Relaxed structures from a DFT study of an adatom of H on free-standing monolayer MoS2 (2H) under 2% biaxial compression

They can include metastable forms and reference structures, such as a clean host or a free molecule. Learned potentials proposed many of the starting structures, and made any amorphous part.

A slab (HMo36S72, charge +1), relaxed in rev-vdW-DF2:
109
Lattice="18.6397 0 0 -9.3199 16.1425 0 0 0 19" pbc="T T F"
S 0.006 1.797 7.28
S 3.108 1.794 7.276
S 6.214 1.795 7.266
S 9.319 1.795 7.266
S 12.425 1.795 7.276
S 15.527 1.797 7.28
S -1.553 4.48 7.275
S 1.556 4.484 7.271
S 4.662 4.484 7.266
S 7.767 4.484 7.265
S 10.872 4.484 7.266
S 13.977 4.484 7.271
S -3.107 7.172 7.267
S 0.001 7.172 7.267
S 3.108 7.174 7.266
S 6.215 7.173 7.267
S 9.319 7.174 7.267
S 12.425 7.174 7.266
S -4.662 9.865 7.267
S -1.553 9.865 7.265
S 1.556 9.865 7.267
S 4.662 9.863 7.272
S 7.767 9.863 7.276
S 10.872 9.863 7.271
S 6.214 12.548 7.28
S 9.32 12.548 7.28
S -6.217 12.557 7.275
S -3.108 12.557 7.267
S 0.002 12.557 7.267
S 3.11 12.557 7.275
S -7.761 15.249 7.28
S -4.659 15.248 7.271
S -1.553 15.247 7.266
S 1.552 15.248 7.271
S 4.654 15.249 7.28
S 7.767 15.246 7.325
Mo 0.039 0.022 8.883
Mo 3.115 0.001 8.869
Mo 6.216 0.003 8.858
Mo 9.317 0.003 8.858
Mo 12.418 0.001 8.869
Mo 15.494 0.023 8.883
Mo -1.553 2.689 8.871
Mo 1.559 2.697 8.869
Mo 4.664 2.693 8.86
Mo 7.767 2.692 8.856
Mo 10.869 2.693 8.86
Mo 13.975 2.697 8.869
Mo 0.002 5.381 8.861
Mo 3.11 5.382 8.858
Mo 6.215 5.38 8.856
Mo 9.319 5.38 8.856
Mo 12.423 5.382 8.858
Mo 15.531 5.381 8.861
Mo -4.661 8.071 8.856
Mo -1.553 8.071 8.856
Mo 1.554 8.071 8.856
Mo 4.661 8.068 8.858
Mo 7.767 8.067 8.86
Mo 10.872 8.068 8.858
Mo -3.107 10.762 8.856
Mo 0.001 10.762 8.856
Mo 3.108 10.76 8.861
Mo 6.21 10.754 8.869
Mo 9.324 10.754 8.869
Mo 12.426 10.76 8.861
Mo 7.767 13.407 8.883
Mo -7.768 13.453 8.871
Mo -4.658 13.454 8.861
Mo -1.553 13.453 8.856
Mo 1.552 13.454 8.861
Mo 4.662 13.453 8.871
S 6.218 1.796 10.449
S 9.316 1.796 10.449
S 4.664 4.487 10.449
S 7.767 4.484 10.447
S 10.869 4.487 10.449
S -3.107 7.177 10.447
S 0 7.177 10.447
S 3.107 7.174 10.448
S 6.213 7.17 10.449
S 9.32 7.17 10.449
S 12.427 7.174 10.448
S -4.657 9.863 10.447
S -1.553 9.865 10.445
S 1.551 9.863 10.447
S -3.104 12.554 10.447
S -0.002 12.554 10.447
S -1.553 15.246 10.448
S 7.767 15.246 10.366
S 0.012 1.82 10.468
S 3.119 1.801 10.456
S 12.415 1.801 10.456
S 15.521 1.82 10.468
S -1.553 4.492 10.453
S 1.56 4.495 10.453
S 13.974 4.495 10.453
S 4.653 9.854 10.453
S 7.767 9.851 10.457
S 10.88 9.854 10.453
S 6.197 12.532 10.468
S 9.337 12.532 10.468
S -6.206 12.552 10.453
S 3.1 12.552 10.453
S -7.738 15.243 10.468
S -4.647 15.246 10.453
S 1.54 15.246 10.453
S 4.631 15.243 10.468
H 7.767 15.246 11.735

A slab (HMo36S72, net moment 1 μB), relaxed in rev-vdW-DF2:
109
Lattice="18.6397 0 0 -9.3199 16.1425 0 0 0 19" pbc="T T F"
S 6.207 1.794 7.35
S 9.314 1.794 7.339
S 12.423 1.795 7.332
S 15.532 1.806 7.324
S 7.762 4.486 7.347
S 10.87 4.489 7.338
S 13.98 4.492 7.337
S -3.104 7.175 7.348
S 9.317 7.179 7.35
S 12.426 7.179 7.345
S 0.001 12.552 7.348
S -1.558 15.244 7.345
S 1.546 15.242 7.337
S 4.649 15.24 7.324
S 0.002 1.776 7.378
S 3.101 1.791 7.362
S -1.548 4.477 7.355
S 1.553 4.476 7.362
S 4.657 4.483 7.355
S 0.003 7.172 7.355
S 3.108 7.174 7.358
S 6.212 7.177 7.355
S -4.661 9.867 7.351
S -1.551 9.864 7.351
S 1.557 9.864 7.355
S 4.666 9.869 7.362
S 7.766 9.871 7.362
S 10.871 9.869 7.355
S -6.218 12.558 7.361
S -3.109 12.555 7.351
S 3.115 12.554 7.355
S 6.23 12.562 7.378
S 9.313 12.564 7.381
S -7.778 15.247 7.381
S -4.665 15.245 7.355
S 7.781 15.238 7.39
Mo 6.215 -0.001 8.939
Mo 9.319 0.001 8.929
Mo 12.42 0 8.921
Mo 15.508 0.015 8.886
Mo 4.66 2.69 8.946
Mo 7.766 2.691 8.934
Mo 10.87 2.692 8.924
Mo 13.976 2.696 8.921
Mo 17.081 2.681 8.946
Mo -0.001 5.38 8.947
Mo 3.107 5.38 8.948
Mo 6.213 5.381 8.942
Mo 9.319 5.381 8.934
Mo 12.425 5.382 8.929
Mo 15.531 5.38 8.935
Mo -4.659 8.07 8.937
Mo -1.553 8.07 8.94
Mo 1.554 8.071 8.946
Mo 4.661 8.071 8.948
Mo 7.766 8.071 8.946
Mo 10.874 8.07 8.939
Mo -6.211 10.76 8.946
Mo -3.105 10.761 8.94
Mo 0.001 10.762 8.94
Mo 3.107 10.763 8.947
Mo -4.658 13.451 8.946
Mo -1.552 13.452 8.937
Mo 1.553 13.454 8.935
Mo 4.665 13.461 8.946
Mo 3.113 0 8.953
Mo 1.554 2.687 8.958
Mo 6.216 10.763 8.958
Mo 9.323 10.756 8.953
Mo -7.761 13.449 8.964
Mo 7.777 13.455 8.994
Mo 9.322 16.132 8.994
S 3.114 1.796 10.544
S 6.219 1.793 10.528
S 9.323 1.795 10.518
S 12.423 1.795 10.509
S 15.518 1.784 10.514
S -1.561 4.482 10.53
S 1.553 4.488 10.54
S 4.663 4.484 10.534
S 7.77 4.482 10.525
S 10.874 4.481 10.518
S 13.976 4.481 10.519
S -3.108 7.172 10.526
S -0.002 7.175 10.534
S 3.106 7.175 10.536
S 6.214 7.172 10.534
S 9.323 7.17 10.528
S 12.428 7.169 10.524
S -4.656 9.86 10.53
S -1.552 9.864 10.529
S 1.551 9.866 10.534
S 4.656 9.863 10.54
S 7.769 9.857 10.544
S 10.881 9.855 10.536
S -6.201 12.548 10.543
S -3.1 12.554 10.53
S 0.002 12.558 10.526
S 3.105 12.563 10.53
S -4.647 15.243 10.536
S -1.548 15.247 10.524
S 1.554 15.25 10.519
S 4.661 15.263 10.514
S -0.004 1.81 10.554
S 9.337 12.533 10.556
S 6.197 12.551 10.554
S -7.739 15.242 10.556
S 7.845 15.2 10.688
H 8.733 14.687 11.676

A slab (HMo36S72, charge -1), relaxed in rev-vdW-DF2:
109
Lattice="18.6397 0 0 -9.3199 16.1425 0 0 0 19" pbc="T T F"
S 9.312 1.794 7.343
S 12.421 1.797 7.328
S 15.533 1.814 7.305
S 10.869 4.491 7.343
S 13.98 4.496 7.336
S 1.543 15.24 7.335
S 4.642 15.235 7.305
S 0.002 1.764 7.388
S 3.097 1.786 7.376
S 6.204 1.792 7.361
S -1.545 4.478 7.355
S 1.548 4.47 7.374
S 4.654 4.482 7.366
S 7.761 4.487 7.356
S -3.104 7.178 7.353
S 0.003 7.174 7.362
S 3.107 7.174 7.368
S 6.212 7.181 7.366
S 9.317 7.183 7.361
S 12.425 7.182 7.353
S -4.663 9.87 7.363
S -1.553 9.865 7.359
S 1.555 9.862 7.361
S 4.67 9.877 7.374
S 7.768 9.878 7.376
S 10.871 9.874 7.368
S -6.223 12.561 7.379
S -3.113 12.555 7.363
S -0.002 12.551 7.352
S 3.116 12.551 7.355
S 6.239 12.569 7.388
S 9.308 12.577 7.408
S -7.791 15.245 7.408
S -4.669 15.243 7.368
S -1.56 15.243 7.353
S 7.8 15.226 7.381
Mo 15.519 0.008 8.84
Mo 9.321 -0.001 8.933
Mo 7.765 2.69 8.941
Mo 10.871 2.692 8.925
Mo 13.98 2.694 8.912
Mo 17.07 2.679 8.939
Mo -3.107 5.38 8.935
Mo 9.32 5.382 8.941
Mo 12.427 5.381 8.934
Mo -4.658 8.071 8.945
Mo -1.553 8.071 8.947
Mo 0 10.761 8.947
Mo -1.552 13.451 8.945
Mo 1.553 13.453 8.935
Mo 4.661 13.472 8.938
Mo -3.106 16.139 8.95
Mo 3.103 16.14 8.911
Mo 1.551 2.681 8.97
Mo 4.657 2.689 8.956
Mo -0.004 5.382 8.953
Mo 3.103 5.379 8.957
Mo 6.212 5.382 8.951
Mo 1.551 8.072 8.954
Mo 4.659 8.075 8.957
Mo 7.766 8.074 8.956
Mo 10.876 8.072 8.95
Mo -6.211 10.76 8.961
Mo -3.104 10.76 8.95
Mo 3.103 10.764 8.953
Mo 6.22 10.769 8.97
Mo 9.326 10.759 8.967
Mo -7.759 13.448 8.992
Mo -4.658 13.451 8.961
Mo 7.782 13.485 9.031
Mo -6.208 16.139 8.967
Mo 9.3 16.113 9.03
S 6.219 1.793 10.537
S 9.327 1.794 10.523
S 12.431 1.791 10.5
S 15.523 1.752 10.5
S -1.566 4.473 10.529
S 1.546 4.486 10.546
S 4.66 4.484 10.543
S 7.771 4.481 10.533
S 10.877 4.478 10.523
S 13.981 4.471 10.519
S -3.107 7.167 10.531
S -0.005 7.176 10.544
S 3.104 7.176 10.544
S 6.213 7.174 10.543
S 9.323 7.17 10.537
S 12.431 7.166 10.532
S -4.653 9.858 10.541
S -1.551 9.863 10.538
S 1.55 9.868 10.544
S 4.655 9.87 10.546
S -3.097 12.553 10.541
S 0.006 12.559 10.531
S 3.11 12.572 10.528
S -1.544 15.246 10.532
S 1.565 15.251 10.518
S 4.691 15.275 10.5
S -0.018 1.813 10.565
S 3.111 1.792 10.556
S 7.77 9.862 10.556
S 10.882 9.854 10.553
S -6.195 12.545 10.563
S 9.337 12.539 10.585
S 6.187 12.561 10.565
S -7.744 15.239 10.585
S -4.646 15.244 10.553
S 7.896 15.171 10.79
H 8.882 14.603 11.695
